Relaxed structures: R-3 CrI3(0001) on P63/mmc MoTe2(0001)

1 cell of CrI3(0001) on 4 of MoTe2(0001), with [1-210] along [11-20]; the film is strained by +2.9% and +2.9% in the plane and −3.2% along its normal. The learned potential PET-MAD placed the film on the substrate, for up to three pairs of terminations. DFT then relaxed up to 6 Å on each side of the interface, with the rest of the substrate held and the rest of the film rigid, and the same atoms of each slab alone.

The interface (8 Cr, 24 I, 16 Mo and 32 Te atoms), relaxed in r2SCAN+rVV10:
80
Lattice="7.0916 0 0 -3.5458 6.1415 0 0 0 64" pbc="T T F"
Te 1.768 1.024 6.556
Te 5.314 1.024 6.556
Te -0.005 4.094 6.556
Te 3.541 4.094 6.556
Mo -0.007 2.048 8.345
Mo 3.539 2.048 8.345
Mo -1.78 5.119 8.345
Mo 1.766 5.119 8.345
Te 1.767 1.024 10.139
Te 5.313 1.024 10.139
Te -0.006 4.094 10.139
Te 3.54 4.094 10.139
Te 0 2.047 13.617
Te 3.546 2.047 13.617
Te -1.773 5.118 13.617
Te 1.773 5.118 13.617
Mo 1.773 1.024 15.412
Mo 5.319 1.024 15.412
Mo 0 4.094 15.412
Mo 3.546 4.094 15.412
Te 0 2.047 17.208
Te 3.546 2.047 17.208
Te -1.773 5.118 17.208
Te 1.773 5.118 17.208
Te 1.773 1.024 20.737
Te 5.319 1.024 20.737
Te 0 4.094 20.737
Te 3.546 4.094 20.737
Mo 0 2.047 22.532
Mo 3.546 2.047 22.532
Mo -1.773 5.118 22.532
Mo 1.773 5.118 22.532
Te 1.773 1.024 24.328
Te 5.319 1.024 24.328
Te 0 4.094 24.328
Te 3.546 4.094 24.328
Te 0.025 2.016 27.794
Te 3.572 2.028 27.794
Te -1.737 5.095 27.795
Te 1.804 5.092 27.791
Mo 1.803 1.001 29.588
Mo 5.338 0.995 29.586
Mo 0.037 4.063 29.585
Mo 3.579 4.077 29.587
Te 0.019 2.011 31.373
Te 3.572 2.034 31.378
Te -1.727 5.092 31.372
Te 1.805 5.09 31.384
I 4.182 0.674 35.054
I 0.907 2.902 35.058
I -2.933 5.086 35.062
Cr 1.902 0.841 36.59
Cr 1.9 4.935 36.614
I -0.372 0.709 38.127
I 2.923 2.875 38.129
I -0.394 5.08 38.128
I 4.393 0.846 41.563
I 0.652 2.992 41.563
I 4.209 4.821 41.563
Cr -1.643 2.886 43.081
Cr 1.902 4.933 43.07
I 6.504 0.832 44.588
I 3.142 2.999 44.588
I -0.393 4.827 44.588
I 4.197 0.945 48.012
I 0.663 2.773 48.012
I -2.699 4.94 48.012
Cr 1.902 0.839 49.53
Cr -1.643 2.886 49.519
I -0.404 0.952 51.037
I 3.153 2.78 51.037
I -0.588 4.927 51.037
I 4.209 0.726 54.46
I 0.847 2.893 54.46
I -2.894 5.039 54.46
Cr 1.902 0.839 55.967
Cr 1.902 4.933 55.978
I -0.393 0.733 57.485
I 2.958 2.88 57.485
I -0.404 5.046 57.485

The strained slab of R-3 CrI3(0001) alone (8 Cr and 24 I atoms), relaxed in r2SCAN+rVV10:
32
Lattice="7.0916 0 0 -3.5458 6.1415 0 0 0 35.84" pbc="T T F"
I 4.179 0.679 6.698
I 0.899 2.889 6.701
I -2.919 5.088 6.699
Cr 1.903 0.838 8.233
Cr 1.903 4.933 8.243
I -0.371 0.699 9.77
I 2.92 2.878 9.769
I -0.384 5.081 9.771
I 4.393 0.845 13.183
I 0.652 2.991 13.183
I 4.209 4.82 13.183
Cr -1.643 2.885 14.701
Cr 1.903 4.933 14.69
I 6.504 0.832 16.208
I 3.142 2.998 16.208
I -0.392 4.827 16.208
I 4.198 0.944 19.632
I 0.664 2.773 19.632
I -2.698 4.939 19.632
Cr 1.903 0.838 21.15
Cr -1.643 2.885 21.139
I -0.403 0.951 22.657
I 3.154 2.779 22.657
I -0.587 4.926 22.657
I 4.21 0.726 26.08
I 0.847 2.892 26.08
I -2.894 5.039 26.08
Cr 1.903 0.838 27.587
Cr 1.903 4.933 27.598
I -0.392 0.732 29.105
I 2.959 2.879 29.105
I -0.403 5.045 29.105
